Relaxed structures: P21/c MoO2(10-1) on P-4m2 AlInP2(100) [zincblende (110)]

4 cells of MoO2(10-1) on 5 of AlInP2(100), with [101] along [001]; the film is strained by +2.8% and +2.1% in the plane and −3.4% along its normal. The learned potential PET-MAD placed the film on the substrate, for up to three pairs of terminations. DFT then relaxed up to 6 Å on each side of the interface, with the rest of the substrate held and the rest of the film rigid, and the same atoms of each slab alone.

The strained slab of P21/c MoO2(10-1) alone (40 Mo and 80 O atoms), relaxed in r2SCAN+rVV10:
120
Lattice="0 5.688 0 -19.9981 0 0 0 0 25.6" pbc="T T F"
O -17.665 2.158 6.809
O -12.665 2.158 6.809
O -7.666 2.158 6.809
O -2.667 2.157 6.809
O -16.801 4.874 7.228
O -11.802 4.874 7.228
O -6.804 4.873 7.227
O -1.801 4.874 7.229
Mo -17.539 0.738 8.025
Mo -12.539 0.738 8.025
Mo -7.54 0.738 8.025
Mo -2.54 0.738 8.025
Mo -17.466 3.397 8.256
Mo -12.466 3.397 8.256
Mo -7.467 3.397 8.256
Mo -2.467 3.397 8.255
O -18.616 4.909 8.937
O -13.616 4.909 8.937
O -8.617 4.909 8.937
O -3.617 4.909 8.937
O -18.627 2.007 9.171
O -13.628 2.007 9.171
O -8.628 2.007 9.171
O -3.629 2.007 9.171
O -16.139 0.665 9.32
O -11.139 0.665 9.32
O -6.139 0.665 9.32
O -1.14 0.665 9.32
O -16.003 3.381 9.439
O -11.004 3.381 9.439
O -6.004 3.381 9.439
O -1.005 3.381 9.439
Mo -15.055 5.03 10.405
Mo -10.055 5.03 10.405
Mo -5.056 5.03 10.405
Mo -0.056 5.03 10.405
Mo -15.088 1.827 10.537
Mo -10.089 1.827 10.537
Mo -5.089 1.827 10.537
Mo -0.09 1.827 10.537
O -19.107 3.467 11.397
O -14.108 3.467 11.397
O -9.108 3.467 11.397
O -4.109 3.467 11.397
O -18.982 0.516 11.574
O -13.982 0.516 11.574
O -8.983 0.516 11.574
O -3.983 0.516 11.574
O -16.492 4.855 11.671
O -11.493 4.855 11.671
O -6.494 4.855 11.671
O -1.494 4.855 11.671
O -16.6 1.923 11.839
O -11.601 1.923 11.839
O -6.601 1.923 11.838
O -1.602 1.923 11.839
Mo -17.605 3.551 12.708
Mo -12.606 3.551 12.708
Mo -7.606 3.551 12.708
Mo -2.607 3.551 12.708
Mo -17.511 0.361 12.886
Mo -12.512 0.361 12.886
Mo -7.512 0.361 12.886
Mo -2.513 0.361 12.886
O -18.5 1.994 13.776
O -13.501 1.994 13.776
O -8.502 1.994 13.776
O -3.502 1.994 13.776
O -18.596 4.752 13.949
O -13.596 4.752 13.949
O -8.597 4.752 13.949
O -3.597 4.752 13.949
O -16.126 3.397 14.023
O -11.127 3.397 14.023
O -6.127 3.397 14.023
O -1.128 3.397 14.023
O -15.999 0.455 14.189
O -11 0.455 14.189
O -6 0.455 14.189
O -1.001 0.455 14.189
Mo -15.021 2.08 15.047
Mo -10.021 2.08 15.047
Mo -5.022 2.08 15.047
Mo -0.022 2.08 15.047
Mo -15.074 4.588 15.179
Mo -10.074 4.588 15.179
Mo -5.074 4.588 15.179
Mo -0.075 4.588 15.179
O -19.093 0.55 16.153
O -14.094 0.55 16.153
O -9.094 0.55 16.153
O -4.095 0.55 16.153
O -19.015 3.27 16.3
O -14.015 3.27 16.3
O -9.016 3.27 16.3
O -4.016 3.27 16.3
O -16.464 1.923 16.444
O -11.464 1.923 16.444
O -6.465 1.923 16.444
O -1.465 1.923 16.444
O -16.504 4.719 16.62
O -11.504 4.719 16.62
O -6.505 4.719 16.62
O -1.505 4.719 16.62
Mo -17.65 0.545 17.353
Mo -12.651 0.545 17.353
Mo -7.651 0.545 17.353
Mo -2.652 0.545 17.353
Mo -17.582 3.172 17.508
Mo -12.582 3.172 17.508
Mo -7.583 3.172 17.508
Mo -2.583 3.172 17.508
O -18.165 4.75 18.462
O -13.165 4.75 18.462
O -8.165 4.75 18.462
O -3.166 4.75 18.462
O -17.593 1.793 18.808
O -12.593 1.793 18.808
O -7.594 1.793 18.808
O -2.594 1.793 18.808

The interface (25 Al, 25 In, 40 Mo, 80 O and 50 P atoms), relaxed in r2SCAN+rVV10:
220
Lattice="0 5.688 0 -19.9981 0 0 0 0 44.8" pbc="T T F"
P -16.001 1.447 6.6
P -12.002 1.447 6.6
P -8.002 1.447 6.6
P -4.002 1.447 6.6
P -0.003 1.447 6.6
Al -18 2.474 7.274
Al -14.001 2.474 7.274
Al -10.001 2.474 7.274
Al -6.002 2.474 7.274
Al -2.002 2.474 7.274
In -15.997 0.021 8.725
In -11.997 0.021 8.725
In -7.998 0.021 8.725
In -3.998 0.021 8.725
In 0.002 0.021 8.725
P -17.998 4.163 8.892
P -13.998 4.163 8.892
P -9.999 4.163 8.892
P -5.999 4.163 8.892
P -2 4.163 8.892
P -15.997 1.526 10.812
P -11.998 1.526 10.812
P -7.998 1.526 10.812
P -3.999 1.526 10.812
P 0.001 1.526 10.812
Al -17.997 2.829 10.869
Al -13.997 2.829 10.869
Al -9.998 2.829 10.869
Al -5.998 2.829 10.869
Al -1.998 2.829 10.869
In -15.998 0 12.841
In -11.999 0 12.841
In -7.999 0 12.841
In -4 0 12.841
In 0 0 12.841
P -17.998 4.138 12.841
P -13.999 4.138 12.841
P -9.999 4.138 12.841
P -5.999 4.138 12.841
P -2 4.138 12.841
P -15.998 1.55 14.841
P -11.999 1.55 14.841
P -7.999 1.55 14.841
P -4 1.55 14.841
P 0 1.55 14.841
Al -17.998 2.844 14.841
Al -13.999 2.844 14.841
Al -9.999 2.844 14.841
Al -5.999 2.844 14.841
Al -2 2.844 14.841
In -15.998 0 16.841
In -11.999 0 16.841
In -7.999 0 16.841
In -4 0 16.841
In 0 0 16.841
P -17.998 4.138 16.841
P -13.999 4.138 16.841
P -9.999 4.138 16.841
P -5.999 4.138 16.841
P -2 4.138 16.841
P -15.998 1.55 18.84
P -11.999 1.55 18.84
P -7.999 1.55 18.84
P -4 1.55 18.84
P 0 1.55 18.84
Al -17.998 2.844 18.84
Al -13.999 2.844 18.84
Al -9.999 2.844 18.84
Al -5.999 2.844 18.84
Al -2 2.844 18.84
In -7.973 5.595 20.736
P -14.01 4.134 20.832
P -10.011 4.131 20.803
P -5.96 4.101 20.84
In -12.021 5.655 20.775
In -19.992 0.034 20.898
In -16.011 0.02 20.852
P -17.999 4.133 20.903
P -1.985 4.11 20.898
In -3.967 5.685 20.865
P -8.025 1.514 22.68
Al -10.001 2.774 22.743
P -11.976 1.53 22.753
P -15.926 1.659 22.813
Al -6.022 2.746 22.808
P -4.03 1.494 22.921
P -19.978 1.619 22.921
Al -13.903 2.907 22.886
Al -2.047 2.83 22.964
Al -17.946 2.908 23.009
In -8.175 5.403 24.329
In -11.827 5.42 24.436
In -15.759 5.55 24.502
In -19.979 5.516 24.678
P -9.952 3.805 24.829
P -6.26 3.965 24.778
In -4.22 5.476 24.795
P -13.818 4.034 24.936
P -2.132 4.098 24.947
P -17.846 4.212 24.994
O -16.155 2.285 26.231
O -11.77 2.3 26.318
O -0.181 2.524 26.493
O -10.766 0.015 26.554
O -4.837 2.528 26.639
O -5.184 5.686 26.693
O -0.402 5.656 26.722
O -15.574 5.584 26.759
Mo -16.419 3.904 27.261
Mo -11.368 3.933 27.274
Mo -6.149 3.907 27.382
Mo -1.315 3.907 27.433
Mo -5.975 1.47 27.676
Mo -1.126 1.469 27.716
Mo -16.214 1.338 27.834
Mo -11.242 1.332 27.8
O -7.289 5.514 28.198
O -2.387 5.535 28.291
O -17.458 5.555 28.299
O -12.36 5.488 28.4
O -17.492 2.773 28.486
O -7.357 2.765 28.473
O -12.398 2.771 28.606
O -2.428 2.761 28.597
O -9.87 4.129 28.61
O -14.933 4.089 28.742
O -9.683 1.404 28.789
O -19.946 4.132 28.811
O -4.904 4.15 28.836
O -14.757 1.376 28.924
O -19.837 1.415 29.045
O -4.811 1.421 29.102
Mo -8.709 5.427 29.686
Mo -8.779 2.983 29.84
Mo -18.778 5.422 29.813
Mo -13.788 5.382 29.814
Mo -3.72 5.445 29.797
Mo -18.826 2.963 29.973
Mo -13.831 2.963 29.955
Mo -3.79 2.978 29.984
O -7.779 1.303 30.737
O -17.792 1.316 30.785
O -12.826 1.292 30.808
O -2.785 1.309 30.812
O -7.666 4.27 30.904
O -12.716 4.242 31.003
O -17.681 4.263 30.964
O -2.66 4.283 30.964
O -10.196 5.609 31.042
O -15.207 5.608 31.084
O -5.162 5.604 31.126
O -0.178 5.609 31.118
O -10.295 2.857 31.209
O -15.317 2.856 31.259
O -5.296 2.87 31.297
O -0.306 2.869 31.276
Mo -16.311 1.228 32.111
Mo -11.312 1.228 32.111
Mo -6.312 1.228 32.111
Mo -1.313 1.228 32.111
Mo -16.217 4.419 32.289
Mo -11.217 4.419 32.289
Mo -6.218 4.419 32.289
Mo -1.218 4.419 32.289
O -17.206 2.785 33.179
O -12.207 2.785 33.179
O -7.207 2.785 33.179
O -2.208 2.785 33.179
O -17.302 0.028 33.352
O -12.302 0.028 33.352
O -7.303 0.028 33.352
O -2.303 0.028 33.352
O -19.832 1.383 33.426
O -14.832 1.383 33.426
O -9.833 1.383 33.426
O -4.833 1.383 33.426
O -19.705 4.324 33.592
O -14.705 4.324 33.592
O -9.706 4.324 33.592
O -4.706 4.324 33.592
Mo -18.726 2.699 34.45
Mo -13.727 2.699 34.45
Mo -8.727 2.699 34.45
Mo -3.728 2.699 34.45
Mo -18.779 0.192 34.582
Mo -13.779 0.192 34.582
Mo -8.78 0.192 34.582
Mo -3.78 0.192 34.582
O -17.799 4.229 35.556
O -12.799 4.229 35.556
O -7.8 4.229 35.556
O -2.8 4.229 35.556
O -17.721 1.51 35.703
O -12.721 1.51 35.703
O -7.722 1.51 35.703
O -2.722 1.51 35.703
O -15.17 2.857 35.847
O -10.17 2.857 35.847
O -5.171 2.857 35.847
O -0.171 2.857 35.847
O -15.209 0.061 36.023
O -10.21 0.061 36.023
O -5.21 0.061 36.023
O -0.211 0.061 36.023
Mo -16.356 4.234 36.756
Mo -11.357 4.234 36.756
Mo -6.357 4.234 36.756
Mo -1.357 4.234 36.756
Mo -16.288 1.608 36.911
Mo -11.288 1.608 36.911
Mo -6.289 1.608 36.911
Mo -1.289 1.608 36.911
O -16.87 0.03 37.865
O -11.871 0.03 37.865
O -6.871 0.03 37.865
O -1.872 0.03 37.865
O -16.299 2.987 38.211
O -11.299 2.987 38.211
O -6.3 2.987 38.211
O -1.3 2.987 38.211
